Relaxed structures from a DFT study of Zn on Ti's site at the prismatic ⟨a⟩ edge dislocation in Ti (P63/mmc)

They can include metastable forms and reference structures, such as a clean host or a free molecule. Learned potentials proposed many of the starting structures, and made any amorphous part.

The defect in the dipole's cell (Ti647Zn), relaxed in PBEsol with the first 426 atoms held:
648
Lattice="39.0903 0 0 1.3669 30.2865 0 0 0 9.1859" pbc="T T T"
Ti 35.373 1.464 0.001
Ti 38.375 1.549 0.001
Ti 2.349 1.72 0.001
Ti 5.351 1.794 0.001
Ti 8.366 1.8 0.001
Ti 11.387 1.804 0.001
Ti 14.396 1.802 0.001
Ti 36.849 3.979 0.001
Ti 0.764 4.079 0.001
Ti 3.854 4.269 0.001
Ti 6.862 4.295 0.001
Ti 9.87 4.295 0.001
Ti 12.877 4.305 0.001
Ti 38.282 6.525 0.001
Ti 2.228 6.642 0.002
Ti 5.391 6.898 0.001
Ti 8.375 6.884 0.002
Ti 11.351 6.891 0.001
Ti 36.578 9 0.001
Ti 39.423 9.109 0.001
Ti 3.113 9.296 0.001
Ti 5.839 9.607 0.001
Ti 8.523 9.632 0
Ti 11.192 9.638 0.001
Ti 37.869 11.627 0.001
Ti 1.561 11.802 0.001
Ti 4.327 12.024 0.001
Ti 7.117 12.158 0
Ti 9.85 12.176 0
Ti 12.583 12.172 0
Ti 36.386 14.142 0.001
Ti 39.161 14.312 0.001
Ti 2.85 14.49 0
Ti 5.649 14.619 0
Ti 14.035 14.642 0
Ti 8.451 14.713 0
Ti 11.234 14.721 0
Ti 34.924 16.655 0.001
Ti 37.693 16.821 0.001
Ti 1.383 16.986 0.001
Ti 4.19 17.102 0
Ti 15.478 17.134 0
Ti 7.008 17.199 0
Ti 12.66 17.216 0
Ti 9.834 17.254 0
Ti 30.769 19.231 0.002
Ti 33.468 19.152 0.001
Ti 36.209 19.306 0.001
Ti 19.756 19.527 0.001
Ti 38.987 19.47 0.001
Ti 2.712 19.585 0
Ti 16.933 19.626 0.001
Ti 5.546 19.679 0
Ti 8.393 19.742 0
Ti 14.098 19.705 0
Ti 11.25 19.751 0
Ti 34.741 21.741 0.002
Ti 24.06 21.888 0.001
Ti 32.104 21.859 0
Ti 37.467 21.936 0.001
Ti 1.205 22.046 0.001
Ti 21.252 21.999 0.001
Ti 4.048 22.139 0
Ti 18.423 22.095 0.001
Ti 6.919 22.209 0
Ti 9.806 22.24 0
Ti 12.693 22.23 0
Ti 15.567 22.177 0
Ti 26.202 24.34 0.001
Ti 35.342 24.343 0.001
Ti 29.25 24.415 0.001
Ti 32.283 24.418 0.001
Ti 23.085 24.453 0.001
Ti 38.474 24.483 0.001
Ti 2.381 24.583 0.001
Ti 17.145 24.63 0.001
Ti 20.098 24.551 0.001
Ti 5.343 24.656 0.001
Ti 8.299 24.703 0.001
Ti 11.252 24.716 0.001
Ti 14.201 24.69 0
Ti 24.738 26.79 0.001
Ti 27.73 26.785 0.001
Ti 30.761 26.802 0.001
Ti 33.795 26.784 0.001
Ti 36.793 26.791 0.001
Ti 21.702 26.948 0.001
Ti 39.858 26.967 0.001
Ti 3.774 27.076 0.001
Ti 6.763 27.138 0.001
Ti 15.732 27.129 0.001
Ti 18.709 27.059 0.001
Ti 9.754 27.17 0.001
Ti 12.748 27.167 0.001
Ti 32.27 29.225 0.001
Ti 35.273 29.254 0.001
Ti 38.268 29.313 0.001
Ti 2.236 29.48 0.001
Ti 20.234 29.476 0.001
Ti 5.241 29.573 0.001
Ti 8.236 29.614 0.001
Ti 11.249 29.623 0.001
Ti 14.257 29.614 0.001
Ti 17.243 29.571 0.001
Ti 33.896 0.686 2.298
Ti 36.899 0.769 2.298
Ti 0.867 0.935 2.298
Ti 3.864 1.004 2.298
Ti 6.856 1.041 2.298
Ti 9.875 1.048 2.298
Ti 12.889 1.037 2.298
Ti 15.872 0.995 2.297
Ti 35.368 3.178 2.298
Ti 38.373 3.281 2.298
Ti 2.346 3.454 2.298
Ti 5.339 3.489 2.298
Ti 8.357 3.471 2.298
Ti 11.383 3.473 2.298
Ti 14.395 3.491 2.297
Ti 36.776 5.669 2.298
Ti 0.678 5.772 2.298
Ti 3.771 5.925 2.298
Ti 6.843 5.861 2.298
Ti 9.865 5.852 2.298
Ti 12.887 5.869 2.298
Ti 38.002 8.199 2.298
Ti 1.756 8.311 2.298
Ti 7.156 8.42 2.299
Ti 9.861 8.409 2.297
Ti 12.566 8.43 2.298
Ti 4.507 8.522 2.297
Ti 36.501 10.655 2.298
Ti 39.325 10.765 2.298
Ti 3.027 10.933 2.298
Ti 8.491 11.031 2.296
Ti 11.216 11.036 2.297
Ti 5.783 11.106 2.297
Ti 37.844 13.247 2.298
Ti 1.539 13.408 2.297
Ti 4.312 13.583 2.297
Ti 7.101 13.678 2.296
Ti 9.845 13.676 2.296
Ti 12.59 13.691 2.296
Ti 36.382 15.738 2.298
Ti 39.16 15.911 2.297
Ti 2.842 16.089 2.297
Ti 5.642 16.208 2.297
Ti 14.029 16.231 2.296
Ti 8.444 16.283 2.297
Ti 11.225 16.29 2.296
Ti 32.136 18.089 2.298
Ti 34.911 18.2 2.297
Ti 37.671 18.414 2.297
Ti 1.352 18.601 2.297
Ti 4.16 18.729 2.297
Ti 18.306 18.656 2.297
Ti 6.988 18.82 2.297
Ti 12.653 18.835 2.297
Ti 15.484 18.76 2.297
Ti 9.82 18.866 2.297
Ti 28.109 20.615 2.298
Ti 30.764 20.632 2.299
Ti 33.42 20.626 2.297
Ti 25.404 20.86 2.297
Ti 36.125 20.921 2.298
Ti 22.653 21.05 2.297
Ti 38.881 21.12 2.297
Ti 2.621 21.239 2.297
Ti 19.839 21.173 2.297
Ti 5.482 21.335 2.297
Ti 16.987 21.277 2.297
Ti 8.358 21.395 2.297
Ti 11.242 21.402 2.297
Ti 14.12 21.357 2.297
Ti 27.789 23.342 2.298
Ti 30.766 23.388 2.298
Ti 33.743 23.352 2.298
Ti 24.649 23.554 2.298
Ti 36.908 23.605 2.297
Ti 21.61 23.662 2.297
Ti 39.953 23.716 2.297
Ti 3.851 23.811 2.297
Ti 15.668 23.847 2.297
Ti 18.626 23.76 2.297
Ti 6.816 23.886 2.297
Ti 9.772 23.919 2.297
Ti 12.721 23.905 2.297
Ti 26.248 25.973 2.297
Ti 29.251 25.974 2.297
Ti 32.269 25.979 2.297
Ti 35.276 25.988 2.297
Ti 23.175 26.125 2.297
Ti 20.179 26.227 2.297
Ti 38.375 26.168 2.297
Ti 2.291 26.268 2.297
Ti 5.279 26.346 2.297
Ti 17.201 26.312 2.297
Ti 8.265 26.399 2.297
Ti 11.247 26.414 2.297
Ti 14.226 26.38 2.297
Ti 30.754 28.475 2.297
Ti 33.778 28.474 2.297
Ti 36.784 28.528 2.297
Ti 21.695 28.668 2.297
Ti 39.85 28.698 2.297
Ti 3.764 28.789 2.297
Ti 6.75 28.849 2.297
Ti 15.731 28.833 2.297
Ti 18.706 28.764 2.297
Ti 9.744 28.885 2.297
Ti 12.745 28.879 2.297
Ti 35.373 1.464 4.594
Ti 38.375 1.549 4.594
Ti 2.349 1.72 4.594
Ti 5.351 1.794 4.594
Ti 8.366 1.8 4.594
Ti 11.387 1.803 4.594
Ti 14.396 1.802 4.594
Ti 36.849 3.979 4.594
Ti 0.764 4.079 4.594
Ti 3.854 4.269 4.594
Ti 6.862 4.295 4.594
Ti 9.87 4.295 4.594
Ti 12.877 4.305 4.594
Ti 38.282 6.525 4.594
Ti 2.228 6.642 4.595
Ti 5.39 6.898 4.594
Ti 8.375 6.884 4.595
Ti 11.351 6.89 4.594
Ti 36.578 9 4.594
Ti 39.423 9.109 4.594
Ti 3.113 9.296 4.594
Ti 5.839 9.607 4.594
Ti 8.523 9.632 4.593
Ti 11.192 9.638 4.594
Ti 37.869 11.626 4.594
Ti 1.561 11.802 4.594
Ti 4.327 12.024 4.593
Ti 7.117 12.158 4.593
Ti 9.85 12.176 4.593
Ti 12.583 12.172 4.593
Ti 36.386 14.142 4.594
Ti 39.161 14.313 4.594
Ti 2.85 14.49 4.593
Ti 5.649 14.619 4.593
Ti 14.035 14.642 4.593
Ti 8.451 14.714 4.593
Ti 11.234 14.721 4.593
Ti 34.924 16.655 4.594
Ti 37.693 16.821 4.594
Ti 1.383 16.986 4.594
Ti 4.19 17.102 4.593
Ti 15.478 17.134 4.593
Ti 7.008 17.199 4.593
Ti 12.66 17.216 4.593
Ti 9.834 17.254 4.593
Ti 30.769 19.231 4.595
Ti 33.469 19.152 4.594
Ti 36.209 19.306 4.594
Ti 19.756 19.527 4.594
Ti 38.987 19.47 4.594
Ti 2.712 19.585 4.593
Ti 16.933 19.626 4.593
Ti 5.546 19.679 4.593
Ti 8.393 19.742 4.593
Ti 14.098 19.705 4.593
Ti 11.25 19.751 4.593
Ti 26.777 21.735 4.591
Ti 34.741 21.741 4.595
Ti 24.06 21.888 4.594
Ti 29.419 21.854 4.593
Ti 32.104 21.858 4.592
Ti 37.467 21.935 4.594
Ti 1.205 22.046 4.594
Ti 21.252 21.999 4.594
Ti 4.048 22.139 4.593
Ti 18.423 22.095 4.593
Ti 6.919 22.209 4.593
Ti 9.806 22.24 4.593
Ti 12.693 22.23 4.593
Ti 15.567 22.177 4.593
Ti 26.202 24.34 4.594
Ti 35.342 24.343 4.594
Ti 29.249 24.415 4.594
Ti 32.283 24.418 4.594
Ti 23.085 24.453 4.594
Ti 38.474 24.483 4.594
Ti 2.381 24.582 4.593
Ti 17.145 24.63 4.593
Ti 20.098 24.551 4.594
Ti 5.343 24.656 4.594
Ti 8.299 24.703 4.593
Ti 11.252 24.716 4.593
Ti 14.201 24.69 4.593
Ti 24.738 26.79 4.594
Ti 27.73 26.785 4.594
Ti 30.761 26.802 4.594
Ti 33.795 26.784 4.594
Ti 36.793 26.791 4.594
Ti 21.702 26.948 4.594
Ti 39.858 26.967 4.594
Ti 3.774 27.076 4.594
Ti 6.763 27.138 4.594
Ti 15.732 27.129 4.594
Ti 18.709 27.059 4.594
Ti 9.754 27.17 4.594
Ti 12.748 27.167 4.594
Ti 32.27 29.225 4.594
Ti 35.273 29.254 4.594
Ti 38.268 29.313 4.594
Ti 2.236 29.48 4.594
Ti 20.234 29.476 4.594
Ti 5.241 29.573 4.594
Ti 8.236 29.614 4.594
Ti 11.249 29.623 4.594
Ti 14.257 29.615 4.594
Ti 17.243 29.571 4.594
Ti 33.896 0.685 6.891
Ti 36.899 0.769 6.89
Ti 0.867 0.935 6.891
Ti 3.864 1.004 6.89
Ti 6.856 1.041 6.891
Ti 9.875 1.048 6.891
Ti 12.889 1.037 6.89
Ti 15.872 0.995 6.89
Ti 35.368 3.178 6.891
Ti 38.373 3.281 6.891
Ti 2.346 3.454 6.891
Ti 5.339 3.489 6.891
Ti 8.357 3.471 6.891
Ti 11.383 3.473 6.891
Ti 14.395 3.491 6.89
Ti 36.776 5.669 6.891
Ti 0.678 5.773 6.891
Ti 3.771 5.925 6.891
Ti 6.843 5.861 6.89
Ti 9.865 5.852 6.891
Ti 12.887 5.869 6.891
Ti 38.002 8.199 6.891
Ti 1.756 8.311 6.891
Ti 7.156 8.42 6.893
Ti 9.861 8.409 6.89
Ti 12.566 8.43 6.89
Ti 4.507 8.522 6.89
Ti 36.501 10.655 6.891
Ti 39.325 10.765 6.891
Ti 3.027 10.933 6.891
Ti 8.491 11.031 6.889
Ti 11.216 11.037 6.89
Ti 5.783 11.106 6.89
Ti 37.844 13.247 6.891
Ti 1.539 13.408 6.89
Ti 4.312 13.583 6.89
Ti 7.101 13.678 6.889
Ti 9.845 13.676 6.89
Ti 12.59 13.691 6.889
Ti 36.382 15.738 6.891
Ti 39.16 15.911 6.89
Ti 2.842 16.089 6.89
Ti 5.642 16.209 6.89
Ti 14.029 16.231 6.89
Ti 8.444 16.283 6.89
Ti 11.226 16.29 6.89
Ti 32.136 18.089 6.891
Ti 34.912 18.2 6.89
Ti 37.67 18.414 6.89
Ti 1.352 18.601 6.89
Ti 4.16 18.729 6.89
Ti 18.306 18.656 6.89
Ti 6.988 18.82 6.89
Ti 12.653 18.835 6.89
Ti 15.484 18.76 6.89
Ti 9.82 18.866 6.89
Ti 28.108 20.614 6.891
Ti 30.764 20.632 6.891
Ti 33.42 20.626 6.89
Ti 25.404 20.861 6.89
Ti 36.125 20.92 6.891
Ti 22.653 21.05 6.89
Ti 38.881 21.12 6.891
Ti 2.621 21.239 6.89
Ti 19.839 21.173 6.89
Ti 5.482 21.335 6.89
Ti 16.987 21.277 6.89
Ti 8.358 21.395 6.89
Ti 11.242 21.402 6.89
Ti 14.12 21.357 6.89
Ti 27.79 23.342 6.891
Ti 30.766 23.387 6.891
Ti 33.743 23.352 6.891
Ti 24.649 23.554 6.891
Ti 36.907 23.605 6.89
Ti 21.61 23.662 6.89
Ti 39.953 23.716 6.89
Ti 3.851 23.811 6.89
Ti 15.668 23.847 6.89
Ti 18.626 23.76 6.89
Ti 6.816 23.886 6.89
Ti 9.772 23.919 6.89
Ti 12.721 23.905 6.89
Ti 26.248 25.973 6.89
Ti 29.251 25.974 6.89
Ti 32.269 25.979 6.89
Ti 35.276 25.987 6.89
Ti 23.175 26.124 6.89
Ti 20.179 26.227 6.89
Ti 38.375 26.168 6.89
Ti 2.291 26.268 6.89
Ti 5.279 26.346 6.89
Ti 17.201 26.312 6.89
Ti 8.265 26.399 6.89
Ti 11.247 26.414 6.89
Ti 14.226 26.38 6.89
Ti 30.754 28.475 6.89
Ti 33.778 28.474 6.89
Ti 36.784 28.528 6.89
Ti 21.695 28.668 6.89
Ti 39.85 28.698 6.89
Ti 3.764 28.789 6.89
Ti 6.75 28.849 6.89
Ti 15.731 28.832 6.89
Ti 18.706 28.764 6.89
Ti 9.744 28.885 6.89
Ti 12.745 28.879 6.89
Ti 26.777 21.735 9.185
Ti 29.419 21.854 9.185
Ti 26.385 1.418 0.001
Ti 29.381 1.395 0.001
Ti 32.384 1.412 0.001
Ti 23.416 1.479 0.001
Ti 20.43 1.579 0.001
Ti 17.388 1.732 0.001
Ti 24.914 3.939 0.001
Ti 27.889 3.882 0.001
Ti 30.864 3.871 0.001
Ti 33.857 3.911 0.001
Ti 21.943 4.019 0.001
Ti 18.957 4.114 0.001
Ti 15.884 4.29 0.001
Ti 26.38 6.407 0.001
Ti 29.355 6.378 0.001
Ti 32.328 6.38 0.001
Ti 35.3 6.435 0.001
Ti 23.532 6.483 0
Ti 20.538 6.587 0.001
Ti 17.488 6.69 0.001
Ti 14.338 6.916 0.001
Ti 27.91 8.935 0.002
Ti 30.814 8.88 0.001
Ti 33.7 8.912 0.001
Zn 25.072 8.951 0.002
Ti 22.25 9.1 0.001
Ti 19.396 9.174 0.001
Ti 16.615 9.345 0.001
Ti 13.879 9.624 0.001
Ti 26.566 11.421 0.001
Ti 29.379 11.421 0.001
Ti 32.224 11.434 0.001
Ti 23.719 11.52 0.001
Ti 35.056 11.506 0.001
Ti 20.936 11.704 0.001
Ti 18.144 11.868 0.001
Ti 15.371 12.056 0.001
Ti 27.989 14.003 0.001
Ti 30.791 13.966 0.001
Ti 33.586 14.031 0.001
Ti 25.189 14.07 0.002
Ti 22.403 14.231 0.001
Ti 19.619 14.38 0.001
Ti 16.835 14.532 0.001
Ti 26.634 16.618 0.001
Ti 29.406 16.557 0.002
Ti 32.142 16.574 0.002
Ti 23.857 16.755 0.001
Ti 21.086 16.897 0.001
Ti 18.288 17.035 0.001
Ti 28.066 19.146 0.002
Ti 25.329 19.258 0.001
Ti 22.558 19.405 0.001
Ti 29.246 29.226 0.001
Ti 23.262 29.32 0.001
Ti 26.247 29.258 0.001
Ti 24.876 0.68 2.301
Ti 27.874 0.652 2.296
Ti 30.89 0.659 2.297
Ti 21.884 0.763 2.296
Ti 18.857 0.923 2.296
Ti 26.389 3.118 2.296
Ti 29.372 3.112 2.301
Ti 32.371 3.128 2.297
Ti 23.401 3.176 2.297
Ti 20.419 3.298 2.301
Ti 17.382 3.456 2.296
Ti 24.948 5.595 2.328
Ti 27.886 5.583 2.293
Ti 30.845 5.572 2.292
Ti 33.808 5.606 2.297
Ti 22.016 5.702 2.295
Ti 19.032 5.799 2.289
Ti 15.956 5.939 2.297
Ti 29.36 8.049 2.294
Ti 26.468 8.091 2.282
Ti 32.257 8.056 2.3
Ti 35.144 8.111 2.297
Ti 20.805 8.245 2.293
Ti 23.655 8.159 2.281
Ti 17.971 8.351 2.299
Ti 15.219 8.543 2.296
Ti 30.816 10.539 2.297
Ti 25.108 10.579 2.281
Ti 27.975 10.562 2.326
Ti 33.663 10.571 2.296
Ti 22.257 10.723 2.326
Ti 19.459 10.829 2.294
Ti 16.68 10.976 2.296
Ti 13.924 11.123 2.297
Ti 29.381 13.047 2.298
Ti 26.547 13.085 2.291
Ti 32.214 13.052 2.301
Ti 35.034 13.135 2.297
Ti 23.74 13.183 2.29
Ti 20.933 13.333 2.296
Ti 18.155 13.47 2.3
Ti 15.38 13.615 2.296
Ti 30.784 15.543 2.296
Ti 27.976 15.585 2.3
Ti 33.585 15.617 2.297
Ti 25.183 15.685 2.29
Ti 22.402 15.831 2.301
Ti 19.619 15.994 2.295
Ti 16.834 16.133 2.296
Ti 29.407 18.079 2.297
Ti 26.637 18.161 2.297
Ti 23.876 18.342 2.298
Ti 21.103 18.514 2.296
Ti 24.735 28.513 2.297
Ti 27.734 28.468 2.297
Ti 26.397 1.415 4.594
Ti 29.382 1.391 4.594
Ti 32.383 1.412 4.594
Ti 23.406 1.477 4.594
Ti 20.428 1.574 4.594
Ti 17.39 1.732 4.594
Ti 24.914 3.913 4.594
Ti 27.878 3.89 4.594
Ti 30.874 3.873 4.594
Ti 33.861 3.909 4.594
Ti 21.953 4.024 4.594
Ti 18.947 4.121 4.594
Ti 15.88 4.288 4.594
Ti 26.439 6.421 4.594
Ti 29.382 6.361 4.594
Ti 32.331 6.373 4.594
Ti 35.299 6.436 4.594
Ti 23.474 6.499 4.593
Ti 20.502 6.574 4.594
Ti 17.491 6.683 4.594
Ti 14.337 6.917 4.594
Ti 27.925 8.88 4.594
Ti 30.807 8.882 4.594
Ti 33.705 8.914 4.594
Ti 22.228 9.043 4.594
Ti 25.07 8.959 4.594
Ti 19.399 9.182 4.594
Ti 16.609 9.343 4.594
Ti 13.878 9.624 4.594
Ti 29.403 11.429 4.594
Ti 32.231 11.427 4.594
Ti 26.538 11.474 4.595
Ti 35.056 11.508 4.594
Ti 23.747 11.571 4.593
Ti 20.909 11.715 4.594
Ti 18.136 11.863 4.594
Ti 15.371 12.057 4.593
Ti 27.987 13.992 4.594
Ti 30.79 13.977 4.594
Ti 33.59 14.034 4.594
Ti 25.189 14.104 4.594
Ti 22.406 14.211 4.594
Ti 19.622 14.391 4.594
Ti 16.832 14.534 4.593
Ti 26.629 16.622 4.595
Ti 29.409 16.561 4.594
Ti 32.143 16.574 4.595
Ti 23.863 16.754 4.594
Ti 21.082 16.899 4.594
Ti 18.289 17.034 4.594
Ti 28.066 19.145 4.595
Ti 25.329 19.261 4.594
Ti 22.558 19.403 4.594
Ti 29.245 29.227 4.594
Ti 23.264 29.321 4.594
Ti 26.247 29.253 4.594
Ti 24.876 0.68 6.886
Ti 27.874 0.652 6.892
Ti 30.89 0.659 6.891
Ti 21.884 0.762 6.892
Ti 18.857 0.923 6.891
Ti 26.388 3.118 6.892
Ti 29.373 3.111 6.887
Ti 32.371 3.128 6.892
Ti 23.401 3.175 6.892
Ti 20.419 3.298 6.887
Ti 17.382 3.456 6.891
Ti 24.948 5.595 6.86
Ti 27.887 5.582 6.895
Ti 30.844 5.572 6.897
Ti 33.808 5.606 6.891
Ti 22.016 5.702 6.892
Ti 19.032 5.799 6.898
Ti 15.956 5.939 6.89
Ti 29.36 8.048 6.894
Ti 26.468 8.09 6.907
Ti 32.257 8.056 6.888
Ti 35.144 8.111 6.892
Ti 20.804 8.245 6.895
Ti 23.656 8.158 6.909
Ti 17.971 8.351 6.888
Ti 15.219 8.543 6.892
Ti 30.816 10.539 6.892
Ti 25.107 10.578 6.907
Ti 27.975 10.562 6.862
Ti 33.663 10.571 6.892
Ti 22.257 10.724 6.861
Ti 19.459 10.828 6.893
Ti 16.68 10.976 6.891
Ti 13.924 11.123 6.89
Ti 29.381 13.047 6.89
Ti 26.547 13.085 6.897
Ti 32.214 13.052 6.888
Ti 35.034 13.135 6.891
Ti 23.741 13.181 6.897
Ti 20.933 13.333 6.891
Ti 18.155 13.47 6.887
Ti 15.38 13.615 6.89
Ti 30.784 15.543 6.893
Ti 27.976 15.584 6.888
Ti 33.585 15.617 6.891
Ti 25.183 15.685 6.898
Ti 22.402 15.83 6.886
Ti 19.619 15.994 6.892
Ti 16.834 16.133 6.89
Ti 29.407 18.079 6.892
Ti 26.638 18.161 6.892
Ti 23.876 18.342 6.89
Ti 21.103 18.514 6.891
Ti 24.735 28.513 6.891
Ti 27.734 28.468 6.89

The defect in the perfect supercell (Ti255Zn), relaxed in PBEsol with the first 38 atoms held:
256
Lattice="23.2114 0 0 11.6057 20.1017 0 0 0 9.1859" pbc="T T T"
Ti 11.606 1.675 0
Ti 11.606 6.701 0
Ti 10.155 9.213 0
Ti 13.056 9.213 0
Ti 17.409 11.726 0
Ti 29.014 11.726 0
Ti 21.761 14.239 0
Ti 24.662 14.239 0
Ti 23.212 16.751 0
Ti 11.606 3.35 2.297
Ti 11.606 8.376 2.297
Ti 7.254 10.888 2.297
Ti 15.958 10.888 2.297
Ti 20.31 13.401 2.297
Ti 23.212 13.401 2.297
Ti 26.113 13.401 2.297
Ti 21.761 15.914 2.297
Ti 24.662 15.914 2.297
Ti 23.212 18.427 2.297
Ti 11.606 1.675 4.593
Ti 11.606 6.701 4.593
Ti 10.155 9.213 4.593
Ti 13.056 9.213 4.593
Ti 17.409 11.726 4.593
Ti 29.014 11.726 4.593
Ti 21.761 14.239 4.593
Ti 24.662 14.239 4.593
Ti 23.212 16.751 4.593
Ti 11.606 3.35 6.889
Ti 11.606 8.376 6.889
Ti 7.254 10.888 6.889
Ti 15.958 10.888 6.889
Ti 20.31 13.401 6.889
Ti 23.212 13.401 6.889
Ti 26.113 13.401 6.889
Ti 21.761 15.914 6.889
Ti 24.662 15.914 6.889
Ti 23.212 18.427 6.889
Ti 2.868 1.713 0.001
Ti 5.794 1.678 0
Ti 8.696 1.674 0
Ti 14.518 1.675 0
Ti 17.42 1.679 0
Ti 20.347 1.713 -0.001
Ti 21.747 4.14 0.001
Ti 24.679 4.138 0.002
Ti 4.351 4.187 0.001
Ti 7.254 4.191 0
Ti 10.157 4.186 0
Ti 13.057 4.187 0
Ti 15.96 4.192 0
Ti 18.864 4.186 0
Ti 5.806 6.699 0
Ti 8.705 6.7 0
Ti 14.508 6.701 0
Ti 17.408 6.699 0
Ti 20.313 6.691 0
Ti 23.213 6.672 0
Ti 26.111 6.69 0
Ti 7.253 9.215 0
Ti 15.96 9.215 0
Ti 18.866 9.207 0
Ti 21.762 9.203 0
Ti 24.662 9.203 0
Ti 27.558 9.206 0
Ti 8.704 11.727 0
Ti 11.607 11.726 0
Ti 14.51 11.726 0
Ti 20.312 11.725 0
Ti 23.212 11.723 0
Ti 26.113 11.725 0
Ti 10.16 14.238 0
Ti 13.055 14.238 0
Ti 15.956 14.248 0
Ti 18.859 14.24 0
Ti 27.566 14.241 0
Ti 30.47 14.248 0
Ti 11.608 16.756 0
Ti 14.501 16.758 0
Ti 17.401 16.758 0
Ti 20.308 16.753 0
Ti 26.117 16.753 0
Ti 29.025 16.758 0
Ti 31.925 16.759 0
Ti 13.008 19.276 0.001
Ti 15.935 19.278 0
Ti 18.851 19.269 0
Ti 21.76 19.264 0
Ti 24.666 19.265 0
Ti 27.575 19.27 0
Ti 30.492 19.279 -0.001
Ti 4.334 0.842 2.292
Ti 7.244 0.837 2.298
Ti 10.151 0.837 2.296
Ti 13.058 0.838 2.296
Ti 15.966 0.837 2.299
Ti 18.876 0.843 2.292
Ti 1.423 0.852 2.283
Ti 21.786 0.85 2.284
Ti 23.211 3.318 2.284
Ti 2.925 3.363 2.321
Ti 5.814 3.353 2.297
Ti 8.707 3.35 2.296
Ti 14.505 3.351 2.295
Ti 17.396 3.354 2.297
Ti 20.286 3.364 2.321
Ti 21.763 5.845 2.293
Ti 24.658 5.844 2.292
Ti 4.361 5.871 2.297
Ti 7.256 5.864 2.299
Ti 10.155 5.863 2.296
Ti 13.055 5.862 2.296
Ti 15.954 5.865 2.299
Ti 18.849 5.87 2.297
Ti 5.804 8.377 2.296
Ti 8.704 8.375 2.296
Ti 14.506 8.376 2.296
Ti 17.406 8.377 2.295
Ti 20.313 8.367 2.299
Ti 23.21 8.363 2.292
Ti 26.108 8.367 2.299
Ti 10.154 10.887 2.296
Ti 13.056 10.887 2.296
Ti 18.86 10.886 2.296
Ti 21.761 10.882 2.296
Ti 24.66 10.883 2.296
Ti 27.561 10.885 2.296
Ti 8.704 13.398 2.295
Ti 11.605 13.396 2.299
Ti 14.508 13.398 2.295
Ti 17.407 13.402 2.296
Ti 29.015 13.402 2.296
Ti 10.152 15.9 2.297
Ti 13.058 15.9 2.297
Ti 15.953 15.92 2.299
Ti 18.854 15.917 2.296
Ti 27.568 15.917 2.296
Ti 30.469 15.92 2.299
Ti 11.606 18.398 2.32
Ti 14.494 18.437 2.292
Ti 17.398 18.431 2.292
Ti 20.304 18.428 2.296
Ti 26.118 18.428 2.296
Ti 29.025 18.432 2.292
Ti 31.929 18.437 2.292
Ti 2.886 1.663 4.594
Ti 5.786 1.678 4.593
Ti 8.7 1.676 4.593
Ti 14.514 1.677 4.593
Ti 17.428 1.679 4.593
Ti 20.329 1.664 4.593
Ti 23.213 1.675 4.595
Ti 4.369 4.197 4.593
Ti 7.261 4.187 4.593
Ti 10.157 4.187 4.593
Ti 13.058 4.187 4.593
Ti 15.954 4.188 4.593
Ti 18.846 4.197 4.594
Ti 21.782 4.179 4.594
Ti 24.644 4.179 4.594
Ti 5.806 6.707 4.593
Ti 8.708 6.702 4.593
Ti 14.505 6.703 4.593
Ti 17.408 6.707 4.593
Ti 20.317 6.684 4.593
Ti 23.213 6.7 4.594
Ti 26.108 6.684 4.593
Ti 7.254 9.215 4.593
Ti 15.959 9.214 4.593
Ti 18.862 9.209 4.593
Ti 21.766 9.21 4.593
Ti 24.659 9.211 4.593
Ti 27.562 9.208 4.593
Ti 8.705 11.727 4.593
Ti 11.607 11.722 4.593
Ti 14.509 11.726 4.593
Ti 20.312 11.724 4.593
Ti 23.212 11.727 4.593
Ti 26.113 11.725 4.593
Ti 10.153 14.235 4.593
Ti 13.062 14.234 4.593
Ti 15.956 14.243 4.593
Ti 18.859 14.241 4.593
Ti 27.566 14.242 4.593
Ti 30.47 14.243 4.593
Ti 11.607 16.734 4.593
Ti 14.497 16.765 4.593
Ti 17.409 16.756 4.593
Ti 20.311 16.752 4.593
Ti 26.114 16.752 4.593
Ti 29.017 16.758 4.593
Ti 31.929 16.765 4.593
Ti 13.06 19.286 4.593
Ti 15.958 19.265 4.593
Ti 18.856 19.262 4.593
Ti 21.76 19.265 4.593
Ti 24.667 19.265 4.593
Ti 27.571 19.263 4.593
Ti 30.469 19.266 4.592
Ti 33.367 19.285 4.593
Ti 4.334 0.843 6.894
Ti 7.244 0.837 6.888
Ti 10.151 0.837 6.89
Ti 13.058 0.838 6.89
Ti 15.966 0.837 6.887
Ti 18.876 0.844 6.894
Ti 1.424 0.852 6.902
Ti 21.787 0.852 6.901
Ti 23.211 3.319 6.902
Ti 2.925 3.363 6.865
Ti 5.814 3.354 6.889
Ti 8.706 3.35 6.891
Ti 14.505 3.351 6.891
Ti 17.396 3.354 6.89
Ti 20.287 3.363 6.866
Ti 21.763 5.844 6.895
Ti 24.658 5.844 6.894
Ti 4.361 5.871 6.889
Ti 7.256 5.864 6.887
Ti 10.155 5.863 6.89
Ti 13.055 5.863 6.89
Ti 15.954 5.865 6.887
Ti 18.849 5.871 6.889
Ti 5.804 8.377 6.891
Ti 8.704 8.375 6.89
Ti 14.506 8.376 6.89
Ti 17.406 8.377 6.891
Ti 20.313 8.367 6.888
Ti 23.211 8.363 6.894
Ti 26.107 8.367 6.887
Ti 10.154 10.887 6.89
Ti 13.057 10.887 6.89
Ti 18.86 10.886 6.89
Ti 21.761 10.883 6.89
Ti 24.66 10.882 6.89
Ti 27.562 10.885 6.89
Ti 8.703 13.398 6.891
Ti 11.605 13.396 6.887
Ti 14.508 13.398 6.891
Ti 17.407 13.403 6.89
Ti 29.015 13.402 6.89
Ti 10.153 15.901 6.889
Ti 13.058 15.9 6.889
Ti 15.952 15.921 6.888
Ti 18.855 15.917 6.89
Ti 27.568 15.917 6.89
Ti 30.469 15.92 6.887
Ti 11.606 18.399 6.865
Ti 14.492 18.437 6.895
Ti 17.398 18.432 6.894
Ti 20.304 18.428 6.89
Ti 26.118 18.428 6.89
Ti 29.025 18.432 6.894
Ti 31.929 18.437 6.893
Zn 23.212 1.675 9.185
Ti 33.418 19.276 9.185
